Relaxed structures from a DFT study of Hdmap adsorbed on Ni/Si-terminated NiSi(111)

They can include metastable forms and reference structures, such as a clean host or a free molecule. Learned potentials proposed many of the starting structures, and made any amorphous part.

A slab (C5H13NNi42OSi48), relaxed in rev-vdW-DF2 with the first 51 atoms held:
110
Lattice="12.2077 0 0 -3.6401 9.4845 0 0 0 25" pbc="T T F"
Si 10.925 0.632 6
Si 5.643 3.794 6
Si 0.36 6.955 6
Ni 10.224 2.833 6.214
Ni 4.942 5.995 6.214
Ni -0.341 9.156 6.214
Si 5.426 0.475 6.349
Si 0.144 3.637 6.349
Si 7.069 6.798 6.349
Si 1.746 1.488 6.425
Si 8.671 4.65 6.425
Si 3.389 7.811 6.425
Ni 3.874 2.291 6.56
Ni -1.409 5.453 6.56
Ni 5.516 8.614 6.56
Si 8.455 1.331 6.774
Si 3.172 4.492 6.774
Si -2.11 7.654 6.774
Ni 6.365 2.25 7.511
Ni 1.083 5.412 7.511
Ni 8.008 8.573 7.511
Ni -0.119 1.743 7.78
Ni 6.806 4.905 7.78
Ni 1.523 8.066 7.78
Si 9.998 2.662 8.517
Si 4.716 5.824 8.517
Si -0.567 8.985 8.517
Ni 2.372 1.702 8.731
Ni 9.297 4.863 8.731
Ni 4.015 8.025 8.731
Si 6.102 0.357 8.942
Si 4.499 2.505 8.866
Si 0.82 3.518 8.942
Si -0.783 5.667 8.866
Si 7.745 6.68 8.942
Si 6.142 8.828 8.866
Ni 8.229 1.16 9.077
Ni 2.947 4.321 9.077
Ni -2.336 7.483 9.077
Si 0.603 0.2 9.291
Si 7.528 3.361 9.291
Si 2.246 6.522 9.291
Ni 10.721 1.119 10.028
Ni 5.438 4.28 10.028
Ni 0.156 7.441 10.028
Ni 4.236 0.612 10.296
Ni -1.046 3.773 10.296
Ni 5.879 6.934 10.296
Si 2.147 1.531 11.033
Si 9.072 4.692 11.033
Si 3.789 7.854 11.033
Ni 6.727 0.552 11.215
Ni 1.449 3.721 11.224
Ni 8.345 6.891 11.272
Si 8.858 1.344 11.41
Si 3.588 4.526 11.426
Si -1.711 7.661 11.415
Si 5.169 2.365 11.479
Si -0.111 5.525 11.497
Si 6.803 8.707 11.456
Ni 0.38 0.009 11.578
Ni 7.304 3.163 11.571
Ni 2.027 6.332 11.582
Si -0.309 2.232 11.79
Si 6.604 5.377 11.771
Si 1.325 8.547 11.794
Ni 9.78 3.138 12.528
Ni -0.792 9.457 12.532
Ni 4.469 6.314 12.637
Ni 3.283 2.6 12.846
Ni -2.002 5.77 12.864
Ni 4.933 8.944 12.864
Si 6.54 0.286 13.595
Si 1.273 3.473 13.623
Ni 5.733 2.513 13.701
Ni 0.417 5.688 13.73
Si 8.181 6.58 13.66
Ni 7.388 8.835 13.667
Si 0.953 0.05 13.928
Si 7.872 3.196 13.92
Si 9.532 1.252 13.992
Ni -0.475 1.864 13.983
Si 4.207 4.366 13.988
Ni 6.418 5.014 13.959
Si 2.535 6.376 13.953
Si -1.076 7.569 14.024
Ni 1.123 8.195 13.989
Si 4.191 0.912 14.255
Si -1.102 4.06 14.267
Si 5.854 7.27 14.271
H 4.75 9.429 16.073
H 6.647 4.946 16.174
H 3.541 8.113 16.184
N 5.573 7.485 16.327
H 7.035 9.01 16.436
H 4.254 5.859 16.518
C 4.495 8.488 16.577
H 7.675 7.355 16.678
H 4.736 3.486 16.791
C 6.843 8.031 16.895
C 5.147 6.227 17.046
C 6.155 5.096 17.164
C 5.449 3.807 17.565
H 6.186 2.998 17.685
H 4.415 8.661 17.662
H 6.732 8.127 17.986
O 7.141 5.468 18.141
H 4.849 6.527 18.067
H 7.812 4.764 18.165
H 4.916 3.939 18.519

A slab (C5H13NNi42OSi48), relaxed in rev-vdW-DF2 with the first 51 atoms held:
110
Lattice="12.2077 0 0 -3.6401 9.4845 0 0 0 25" pbc="T T F"
Si 10.925 0.632 6
Si 5.643 3.794 6
Si 0.36 6.955 6
Ni 10.224 2.833 6.214
Ni 4.942 5.995 6.214
Ni -0.341 9.156 6.214
Si 5.426 0.475 6.349
Si 0.144 3.637 6.349
Si 7.069 6.798 6.349
Si 1.746 1.488 6.425
Si 8.671 4.65 6.425
Si 3.389 7.811 6.425
Ni 3.874 2.291 6.56
Ni -1.409 5.453 6.56
Ni 5.516 8.614 6.56
Si 8.455 1.331 6.774
Si 3.172 4.492 6.774
Si -2.11 7.654 6.774
Ni 6.365 2.25 7.511
Ni 1.083 5.412 7.511
Ni 8.008 8.573 7.511
Ni -0.119 1.743 7.78
Ni 6.806 4.905 7.78
Ni 1.523 8.066 7.78
Si 9.998 2.662 8.517
Si 4.716 5.824 8.517
Si -0.567 8.985 8.517
Ni 2.372 1.702 8.731
Ni 9.297 4.863 8.731
Ni 4.015 8.025 8.731
Si 6.102 0.357 8.942
Si 4.499 2.505 8.866
Si 0.82 3.518 8.942
Si -0.783 5.667 8.866
Si 7.745 6.68 8.942
Si 6.142 8.828 8.866
Ni 8.229 1.16 9.077
Ni 2.947 4.321 9.077
Ni -2.336 7.483 9.077
Si 0.603 0.2 9.291
Si 7.528 3.361 9.291
Si 2.246 6.522 9.291
Ni 10.721 1.119 10.028
Ni 5.438 4.28 10.028
Ni 0.156 7.441 10.028
Ni 4.236 0.612 10.296
Ni -1.046 3.773 10.296
Ni 5.879 6.934 10.296
Si 2.147 1.531 11.033
Si 9.072 4.692 11.033
Si 3.789 7.854 11.033
Ni 6.729 0.553 11.215
Ni 1.448 3.72 11.226
Ni 8.345 6.892 11.258
Si 8.858 1.349 11.412
Si 3.588 4.527 11.424
Si -1.711 7.664 11.41
Si 5.172 2.365 11.486
Si -0.112 5.526 11.498
Si 6.802 8.708 11.462
Ni 0.377 0.01 11.578
Ni 7.304 3.17 11.581
Ni 2.027 6.332 11.582
Si -0.315 2.232 11.793
Si 6.6 5.379 11.766
Si 1.326 8.548 11.795
Ni 9.775 3.142 12.54
Ni -0.791 9.46 12.53
Ni 4.468 6.316 12.643
Ni 3.281 2.601 12.846
Ni -2.005 5.773 12.863
Ni 4.933 8.944 12.867
Si 6.541 0.294 13.596
Si 1.267 3.475 13.623
Si 8.172 6.584 13.63
Ni 5.729 2.52 13.715
Ni 0.413 5.691 13.731
Ni 7.387 8.844 13.681
Si 0.951 0.062 13.92
Si 7.866 3.209 13.945
Ni 6.413 5.012 13.95
Si 2.532 6.377 13.946
Si 9.522 1.252 13.997
Ni -0.483 1.871 13.988
Si 4.208 4.363 13.988
Si -1.075 7.573 14.011
Ni 1.124 8.2 13.991
Si 4.19 0.915 14.257
Si -1.108 4.069 14.278
Si 5.862 7.273 14.28
H 3.614 8.273 16.065
H 8.076 6.315 16.191
H 4.929 9.478 16.231
N 5.556 7.444 16.328
H 4.032 5.987 16.475
H 7.192 8.754 16.471
C 4.547 8.513 16.59
H 5.692 5.342 16.66
H -2.659 8.268 16.7
C 5.025 6.175 16.905
C 6.827 7.874 17.025
C 7.952 6.857 17.15
C 9.252 7.573 17.5
H -2.142 6.841 17.622
H 4.362 8.569 17.675
H 4.955 6.278 17.998
H 6.541 8.19 18.045
H 8.285 5.245 18.224
O 7.587 5.921 18.181
H -3.067 8.132 18.442

A slab (C5H13NNi42OSi48), relaxed in rev-vdW-DF2 with the first 51 atoms held:
110
Lattice="12.2077 0 0 -3.6401 9.4845 0 0 0 25" pbc="T T F"
Si 10.925 0.632 6
Si 5.643 3.794 6
Si 0.36 6.955 6
Ni 10.224 2.833 6.214
Ni 4.942 5.995 6.214
Ni -0.341 9.156 6.214
Si 5.426 0.475 6.349
Si 0.144 3.637 6.349
Si 7.069 6.798 6.349
Si 1.746 1.488 6.425
Si 8.671 4.65 6.425
Si 3.389 7.811 6.425
Ni 3.874 2.291 6.56
Ni -1.409 5.453 6.56
Ni 5.516 8.614 6.56
Si 8.455 1.331 6.774
Si 3.172 4.492 6.774
Si -2.11 7.654 6.774
Ni 6.365 2.25 7.511
Ni 1.083 5.412 7.511
Ni 8.008 8.573 7.511
Ni -0.119 1.743 7.78
Ni 6.806 4.905 7.78
Ni 1.523 8.066 7.78
Si 9.998 2.662 8.517
Si 4.716 5.824 8.517
Si -0.567 8.985 8.517
Ni 2.372 1.702 8.731
Ni 9.297 4.863 8.731
Ni 4.015 8.025 8.731
Si 6.102 0.357 8.942
Si 4.499 2.505 8.866
Si 0.82 3.518 8.942
Si -0.783 5.667 8.866
Si 7.745 6.68 8.942
Si 6.142 8.828 8.866
Ni 8.229 1.16 9.077
Ni 2.947 4.321 9.077
Ni -2.336 7.483 9.077
Si 0.603 0.2 9.291
Si 7.528 3.361 9.291
Si 2.246 6.522 9.291
Ni 10.721 1.119 10.028
Ni 5.438 4.28 10.028
Ni 0.156 7.441 10.028
Ni 4.236 0.612 10.296
Ni -1.046 3.773 10.296
Ni 5.879 6.934 10.296
Si 2.147 1.531 11.033
Si 9.072 4.692 11.033
Si 3.789 7.854 11.033
Ni 6.73 0.558 11.229
Ni 8.37 6.874 11.225
Ni 1.414 3.727 11.275
Si 8.873 1.358 11.426
Si 3.568 4.497 11.413
Si -1.708 7.667 11.409
Si 5.165 2.364 11.49
Si -0.124 5.543 11.464
Si 6.814 8.687 11.486
Ni 0.378 0.003 11.575
Ni 7.304 3.163 11.564
Ni 2.021 6.329 11.574
Si -0.326 2.212 11.779
Si 6.614 5.384 11.795
Si 1.329 8.552 11.79
Ni 4.496 6.293 12.526
Ni -0.793 9.464 12.534
Ni 9.758 3.152 12.621
Ni 4.926 8.925 12.85
Ni 3.274 2.611 12.858
Ni -1.989 5.778 12.879
Si 6.549 0.298 13.626
Si 8.191 6.609 13.619
Ni 5.694 2.521 13.722
Si 1.256 3.385 13.696
Ni 0.474 5.66 13.678
Ni 7.375 8.838 13.713
Si 0.939 0.071 13.934
Si 7.812 3.193 13.895
Si 2.602 6.393 13.911
Si 9.488 1.207 14.007
Ni -0.528 1.856 13.972
Si 4.224 4.413 14.01
Ni 6.422 5.03 13.992
Si -1.04 7.576 13.973
Ni 1.157 8.19 13.987
Si 4.176 0.905 14.262
Si -1.075 4.11 14.286
Si 5.835 7.231 14.252
H 2.808 4.017 16.141
H 0.93 5.288 16.138
H 9.626 6.075 16.241
H 8.699 3.913 16.297
N -1.425 4.309 16.366
H 9.741 2.461 16.47
O 2.007 3.548 16.466
H -0.836 6.356 16.484
H -0.105 2.723 16.788
C 9.6 3.506 16.776
C -1.683 5.718 16.763
C 1.069 4.525 16.934
C -0.247 3.762 17.125
H 9.487 3.562 17.872
H -1.845 5.762 17.853
H 2.519 5.726 18
H -0.539 3.748 18.19
C 1.568 5.211 18.198
H 0.845 5.964 18.548
H 1.728 4.474 19

A slab (C5H13NNi42OSi48), relaxed in rev-vdW-DF2 with the first 51 atoms held:
110
Lattice="12.2077 0 0 -3.6401 9.4845 0 0 0 25" pbc="T T F"
Si 10.925 0.632 6
Si 5.643 3.794 6
Si 0.36 6.955 6
Ni 10.224 2.833 6.214
Ni 4.942 5.995 6.214
Ni -0.341 9.156 6.214
Si 5.426 0.475 6.349
Si 0.144 3.637 6.349
Si 7.069 6.798 6.349
Si 1.746 1.488 6.425
Si 8.671 4.65 6.425
Si 3.389 7.811 6.425
Ni 3.874 2.291 6.56
Ni -1.409 5.453 6.56
Ni 5.516 8.614 6.56
Si 8.455 1.331 6.774
Si 3.172 4.492 6.774
Si -2.11 7.654 6.774
Ni 6.365 2.25 7.511
Ni 1.083 5.412 7.511
Ni 8.008 8.573 7.511
Ni -0.119 1.743 7.78
Ni 6.806 4.905 7.78
Ni 1.523 8.066 7.78
Si 9.998 2.662 8.517
Si 4.716 5.824 8.517
Si -0.567 8.985 8.517
Ni 2.372 1.702 8.731
Ni 9.297 4.863 8.731
Ni 4.015 8.025 8.731
Si 6.102 0.357 8.942
Si 4.499 2.505 8.866
Si 0.82 3.518 8.942
Si -0.783 5.667 8.866
Si 7.745 6.68 8.942
Si 6.142 8.828 8.866
Ni 8.229 1.16 9.077
Ni 2.947 4.321 9.077
Ni -2.336 7.483 9.077
Si 0.603 0.2 9.291
Si 7.528 3.361 9.291
Si 2.246 6.522 9.291
Ni 10.721 1.119 10.028
Ni 5.438 4.28 10.028
Ni 0.156 7.441 10.028
Ni 4.236 0.612 10.296
Ni -1.046 3.773 10.296
Ni 5.879 6.934 10.296
Si 2.147 1.531 11.033
Si 9.072 4.692 11.033
Si 3.789 7.854 11.033
Ni 1.446 3.714 11.21
Ni 8.372 6.882 11.225
Ni 6.701 0.569 11.272
Si 8.854 1.338 11.415
Si 3.575 4.511 11.409
Si -1.696 7.686 11.423
Si 5.161 2.387 11.452
Si -0.111 5.525 11.487
Si 6.813 8.688 11.497
Ni 0.384 0.009 11.583
Ni 7.306 3.171 11.578
Ni 2.021 6.33 11.58
Si -0.318 2.225 11.795
Si 6.612 5.393 11.791
Si 1.319 8.541 11.77
Ni 9.774 3.133 12.532
Ni 4.491 6.302 12.538
Ni -0.817 9.474 12.639
Ni -2.001 5.759 12.846
Ni 3.291 2.623 12.853
Ni 4.922 8.933 12.865
Si 1.257 3.459 13.583
Si 8.197 6.632 13.624
Si 6.535 0.249 13.664
Ni 5.748 2.515 13.662
Ni 0.443 5.679 13.718
Ni 7.339 8.849 13.731
Si 7.879 3.213 13.928
Si 2.582 6.36 13.943
Si 0.89 0.046 13.951
Si 9.49 1.248 14.026
Ni -0.517 1.872 13.992
Si 4.242 4.41 13.996
Ni 6.446 5.024 13.984
Si -1.075 7.523 13.988
Ni 1.134 8.169 13.953
Si 4.218 0.948 14.252
Si -1.094 4.07 14.261
Si 5.825 7.222 14.265
H 2.027 1.955 15.824
H 3.311 3.132 16.163
N 3.913 1.132 16.29
C 2.864 2.186 16.505
H 5.519 2.516 16.468
H -1.099 9.003 16.503
H 0.633 8.557 16.602
H 5.969 0.799 16.686
C 5.205 1.558 16.903
C -0.118 9.307 16.887
H 0.865 3.852 17.21
H 0.594 1.396 17.643
C 2.285 2.363 17.912
H 2.367 4.544 17.867
H 5.081 1.65 17.992
C 1.628 3.739 17.998
H -0.174 9.4 17.98
O 1.36 1.32 18.243
H 3.073 2.286 18.681
H 1.142 3.858 18.975

A slab (C5H13NNi42OSi48), relaxed in rev-vdW-DF2 with the first 51 atoms held:
110
Lattice="12.2077 0 0 -3.6401 9.4845 0 0 0 25" pbc="T T F"
Si 10.925 0.632 6
Si 5.643 3.794 6
Si 0.36 6.955 6
Ni 10.224 2.833 6.214
Ni 4.942 5.995 6.214
Ni -0.341 9.156 6.214
Si 5.426 0.475 6.349
Si 0.144 3.637 6.349
Si 7.069 6.798 6.349
Si 1.746 1.488 6.425
Si 8.671 4.65 6.425
Si 3.389 7.811 6.425
Ni 3.874 2.291 6.56
Ni -1.409 5.453 6.56
Ni 5.516 8.614 6.56
Si 8.455 1.331 6.774
Si 3.172 4.492 6.774
Si -2.11 7.654 6.774
Ni 6.365 2.25 7.511
Ni 1.083 5.412 7.511
Ni 8.008 8.573 7.511
Ni -0.119 1.743 7.78
Ni 6.806 4.905 7.78
Ni 1.523 8.066 7.78
Si 9.998 2.662 8.517
Si 4.716 5.824 8.517
Si -0.567 8.985 8.517
Ni 2.372 1.702 8.731
Ni 9.297 4.863 8.731
Ni 4.015 8.025 8.731
Si 6.102 0.357 8.942
Si 4.499 2.505 8.866
Si 0.82 3.518 8.942
Si -0.783 5.667 8.866
Si 7.745 6.68 8.942
Si 6.142 8.828 8.866
Ni 8.229 1.16 9.077
Ni 2.947 4.321 9.077
Ni -2.336 7.483 9.077
Si 0.603 0.2 9.291
Si 7.528 3.361 9.291
Si 2.246 6.522 9.291
Ni 10.721 1.119 10.028
Ni 5.438 4.28 10.028
Ni 0.156 7.441 10.028
Ni 4.236 0.612 10.296
Ni -1.046 3.773 10.296
Ni 5.879 6.934 10.296
Si 2.147 1.531 11.033
Si 9.072 4.692 11.033
Si 3.789 7.854 11.033
Ni 6.731 0.552 11.202
Ni 1.449 3.722 11.228
Ni 8.347 6.891 11.255
Si 8.86 1.346 11.414
Si 3.59 4.532 11.428
Si -1.71 7.663 11.412
Si 5.17 2.365 11.486
Si -0.11 5.527 11.497
Si 6.802 8.707 11.463
Ni 0.379 0.01 11.578
Ni 7.304 3.169 11.58
Ni 2.029 6.334 11.586
Si -0.314 2.232 11.793
Si 6.598 5.38 11.764
Si 1.322 8.547 11.789
Ni 9.772 3.139 12.54
Ni -0.794 9.459 12.533
Ni 4.47 6.322 12.655
Ni 3.28 2.604 12.847
Ni -2.002 5.774 12.862
Ni 4.933 8.946 12.872
Si 6.527 0.31 13.56
Si 1.269 3.473 13.626
Si 8.173 6.577 13.622
Ni 5.718 2.524 13.717
Ni 0.416 5.693 13.731
Ni 7.389 8.848 13.678
Si 0.952 0.062 13.929
Si 7.86 3.2 13.942
Ni 6.414 5.007 13.943
Si 9.518 1.248 14.009
Ni -0.486 1.87 13.988
Si 4.202 4.37 13.995
Si 2.534 6.384 13.957
Si -1.081 7.574 14.025
Ni 1.119 8.2 13.986
Si 4.182 0.913 14.264
Si -1.102 4.068 14.264
Si 5.882 7.273 14.3
H 3.663 8.899 15.638
H 7.765 6.403 16.437
N 5.84 7.312 16.408
H 7.78 8.195 16.475
H 5.783 5.205 16.582
H 4.17 5.998 16.611
H 2.111 7.85 16.736
C 3.786 8.864 16.738
H 5.851 9.391 16.696
C 7.271 7.296 16.844
H 7.712 1.537 16.892
C 5.208 6.069 16.943
C 5.238 8.541 17.035
H 6.032 0.989 17.094
C 7.08 0.746 17.324
O 2.933 7.844 17.268
H 7.302 7.263 17.945
H 5.229 6.106 18.044
H 5.371 8.434 18.128
H 7.204 0.735 18.418
